Relaxed structures from a DFT study of a stack of MoSe2, WSe2 and MoSe2 (bottom to top) in AbA CaC AbA stacking; sites lettered from the bottom, anions in capitals, strained to a common lattice

They can include metastable forms, forms that only their symmetry keeps from distorting, and reference structures, such as a clean host or a free molecule. Many lattices were held, and may come from another functional.

A free-standing sheet (2 Mo, 6 Se and 1 W atoms), relaxed in r2SCAN+rVV10:
9
Lattice="2.8601 -1.6513 0 2.8601 1.6513 0 0 0 31" pbc="T T F"
Se 0 0 7.248
Mo 1.907 0 8.908
Se 0 0 10.569
Se 3.813 0 13.832
W 0 0 15.5
Se 3.813 0 17.168
Se 0 0 20.431
Mo 1.907 0 22.092
Se 0 0 23.752

A free-standing sheet (2 Mo, 6 Se and 1 W atoms), relaxed in rev-vdW-DF2:
9
Lattice="2.8541 -1.6478 0 2.8541 1.6478 0 0 0 31" pbc="T T F"
Se 0 0 7.285
Mo 1.903 0 8.963
Se 0 0 10.642
Se 3.805 0 13.81
W 0 0 15.5
Se 3.805 0 17.19
Se 0 0 20.358
Mo 1.903 0 22.037
Se 0 0 23.715

A free-standing sheet (2 Mo, 6 Se and 1 W atoms), relaxed in optB86b-vdW:
9
Lattice="2.8518 -1.6465 0 2.8518 1.6465 0 0 0 31" pbc="T T F"
Se 0 0 7.272
Mo 1.901 0 8.951
Se 0 0 10.63
Se 3.802 0 13.81
W 0 0 15.5
Se 3.802 0 17.19
Se 0 0 20.37
Mo 1.901 0 22.049
Se 0 0 23.728

A free-standing sheet (2 Mo, 6 Se and 1 W atoms), relaxed in LDA:
9
Lattice="2.812 -1.6235 0 2.812 1.6235 0 0 0 31" pbc="T T F"
Se 0 0 7.442
Mo 1.875 0 9.103
Se 0 0 10.765
Se 3.749 0 13.825
W 0 0 15.5
Se 3.749 0 17.175
Se 0 0 20.235
Mo 1.875 0 21.897
Se 0 0 23.558
